Relaxed crystal structures

Cu7Se4 (Pnma), relaxed in r2SCANh:
{"group": "Pnma", "cell": {"a": 8.28, "b": 8.327, "c": 11.037}, "sites": [["Se", "4c", 0.277, 0.25, -0.0155], ["Se", "4c", 0.7071, 0.25, -0.0098], ["Se", "8d", 0.0151, -0.0032, 0.2213], ["Cu", "4c", 0.5666, 0.25, 0.1785], ["Cu", "4c", -0.0082, 0.25, 0.9231], ["Cu", "4c", 0.4975, 0.25, 0.8355], ["Cu", "8d", 0.2862, 0.0952, 0.1705], ["Cu", "8d", 0.149, -0.0135, 0.9585]]}

Cu3Se2 (Imma), relaxed in r2SCAN:
{"group": "Imma", "cell": {"a": 8.598, "b": 8.964, "c": 9.141}, "sites": [["Cu", "4e", 0, 0.25, 0.0906], ["Cu", "4e", 0, 0.25, 0.3777], ["Cu", "8f", 0.1458, 0, 0], ["Cu", "8g", 0.25, 0.6054, 0.25], ["Se", "8h", 0, 0.022, 0.2402], ["Se", "8i", 0.2308, 0.25, 0.5228]]}

Cu7Se4 (I41/amd), relaxed in r2SCAN:
{"group": "I4_1/amd", "origin": 2, "cell": {"a": 8.774, "c": 9.528}, "sites": [["Cu", "4a", 0, 0.75, 0.125], ["Cu", "8e", 0, 0.25, 0.1626], ["Cu", "16f", 0.3575, 0, 0], ["Se", "16h", 0, 0.0192, 0.7363]]}

Cu2Se (P-1), relaxed in r2SCAN:
{"group": "P-1", "cell": {"a": 7.052, "b": 7.063, "c": 7.622, "alpha": 96.58, "beta": 67.73, "gamma": 121.38}, "sites": [["Se", "2i", 0.2093, -0.0296, 0.2801], ["Se", "2i", 0.8629, 0.2852, 0.2962], ["Se", "2i", 0.5457, 0.6342, 0.2759], ["Cu", "2i", 0.2654, 0.3993, 0.0572], ["Cu", "2i", 0.0682, 0.6899, 0.0629], ["Cu", "2i", 0.5763, 0.8811, 0.0501], ["Cu", "2i", 0.1782, 0.6278, 0.3413], ["Cu", "2i", 0.5906, 0.3159, 0.2071], ["Cu", "2i", 0.9263, -0.0208, 0.1813]]}

Cu27Se16 (Pmm2), relaxed in r2SCAN:
{"group": "Pmm2", "cell": {"a": 8.749, "b": 8.799, "c": 9.437}, "sites": [["Cu", "1a", 0, 0, 0.092], ["Cu", "1a", 0, 0, 0.3848], ["Cu", "1d", 0.5, 0.5, 0.5932], ["Cu", "1d", 0.5, 0.5, 0.881], ["Cu", "1d", 0.5, 0.5, 0.1685], ["Cu", "1b", 0, 0.5, 0.9047], ["Cu", "1b", 0, 0.5, 0.6303], ["Cu", "1b", 0, 0.5, 0.3406], ["Cu", "1c", 0.5, 0, 0.4285], ["Cu", "1c", 0.5, 0, 0.1307], ["Cu", "1c", 0.5, 0, 0.8411], ["Cu", "4i", 0.1424, 0.2505, 0.0005], ["Cu", "4i", 0.3566, 0.2493, 0.5059], ["Cu", "4i", 0.2494, 0.3571, 0.2538], ["Cu", "4i", 0.2479, 0.1433, 0.7523], ["Se", "2g", 0, 0.2288, 0.2412], ["Se", "2g", 0, 0.2674, 0.7662], ["Se", "2h", 0.5, 0.2697, 0.743], ["Se", "2h", 0.5, 0.2302, 0.2683], ["Se", "2e", 0.2291, 0, 0.5255], ["Se", "2e", 0.2685, 0, 0.9896], ["Se", "2f", 0.2309, 0.5, 0.4902], ["Se", "2f", 0.2685, 0.5, 0.0185]]}

Cu5MnSe4 (Imma), relaxed in r2SCAN:
{"group": "Imma", "cell": {"a": 8.699, "b": 8.87, "c": 9.584}, "sites": [["Cu", "4e", 0, 0.25, 0.0861], ["Mn", "4e", 0, 0.25, 0.3843], ["Cu", "8f", 0.1438, 0, 0], ["Cu", "8g", 0.25, 0.6033, 0.25], ["Se", "8h", 0, 0.0204, 0.235], ["Se", "8i", 0.2374, 0.25, 0.5304]]}

Cu3Se2 (Ia-3d), no spin, relaxed in r2SCAN:
{"group": "Ia-3d", "cell": {"a": 8.845}, "sites": [["Se", "16a", 0, 0, 0], ["Cu", "24c", 0.125, 0, 0.25]]}

Cu27Se16 (P2), relaxed in r2SCAN:
{"group": "P2", "cell": {"a": 8.789, "b": 8.68, "c": 9.544, "beta": 89.95}, "sites": [["Cu", "2e", 0.2526, 0.0074, 0.0882], ["Cu", "2e", 0.2462, -0.0032, 0.3738], ["Cu", "2e", 0.2463, 0, 0.6652], ["Cu", "2e", 0.2488, 0.4995, 0.412], ["Cu", "2e", 0.2493, 0.4947, 0.122], ["Cu", "2e", 0.2511, 0.5013, 0.8402], ["Cu", "1a", 0, 0.8774, 0], ["Cu", "1c", 0.5, 0.1514, 0], ["Cu", "1c", 0.5, 0.861, 0], ["Cu", "1d", 0.5, 0.3558, 0.5], ["Cu", "1d", 0.5, 0.6426, 0.5], ["Cu", "1b", 0, 0.3553, 0.5], ["Cu", "1b", 0, 0.6414, 0.5], ["Cu", "2e", 0.6069, 0.251, 0.2492], ["Cu", "2e", 0.8913, 0.2491, 0.2476], ["Cu", "2e", 0.6092, 0.7501, 0.2473], ["Cu", "2e", 0.8948, 0.7526, 0.2463], ["Se", "2e", 0.0219, 0.0035, 0.2311], ["Se", "2e", 0.4797, -0.0009, 0.2386], ["Se", "2e", 0.5214, 0.5014, 0.7361], ["Se", "2e", 0.9803, 0.4993, 0.7377], ["Se", "2e", 0.2498, 0.2295, 0.5138], ["Se", "2e", 0.2487, 0.768, 0.5163], ["Se", "2e", 0.7508, 0.2643, 0.0184], ["Se", "2e", 0.7514, 0.734, 0.0121]]}

Cu27Se16 (Pm), relaxed in r2SCAN:
{"group": "Pm", "cell": {"a": 8.299, "b": 8.31, "c": 10.851, "beta": 90.38}, "sites": [["Se", "1a", 0.277, 0, 0.984], ["Se", "1a", 0.7536, 0, 0.518], ["Se", "1b", 0.7247, 0.5, 0.0136], ["Se", "1b", 0.201, 0.5, 0.4843], ["Se", "1a", 0.7198, 0, 0.9936], ["Se", "1a", 0.1872, 0, 0.51], ["Se", "1b", 0.2909, 0.5, 0.0166], ["Se", "1b", 0.7676, 0.5, 0.4928], ["Se", "2c", -0.0127, 0.254, 0.2137], ["Se", "2c", 0.5071, 0.2477, 0.2687], ["Se", "2c", 0.9679, 0.241, 0.7794], ["Se", "2c", 0.4747, 0.244, 0.7176], ["Cu", "1a", 0.5085, 0, 0.135], ["Cu", "1a", 0.0473, 0, 0.3186], ["Cu", "1b", 0.4177, 0.5, 0.8207], ["Cu", "1b", 0.9216, 0.5, 0.6825], ["Cu", "1a", 0.4681, 0, 0.5736], ["Cu", "1b", 0.0089, 0.5, 0.0705], ["Cu", "1b", 0.4793, 0.5, 0.4083], ["Cu", "1a", 0.5063, 0, 0.8427], ["Cu", "1a", 0.9779, 0, 0.6619], ["Cu", "1b", 0.5106, 0.5, 0.1646], ["Cu", "1b", -0.0238, 0.5, 0.3355], ["Cu", "2c", 0.254, 0.154, 0.1811], ["Cu", "2c", 0.7742, 0.1549, 0.334], ["Cu", "2c", 0.6961, 0.3461, 0.8284], ["Cu", "2c", 0.2031, 0.3493, 0.6813], ["Cu", "2c", 0.1714, 0.265, 0.9336], ["Cu", "2c", 0.6119, 0.2614, 0.5205], ["Cu", "2c", 0.8754, 0.2373, 0.0058], ["Cu", "2c", 0.3184, 0.2341, 0.435]]}
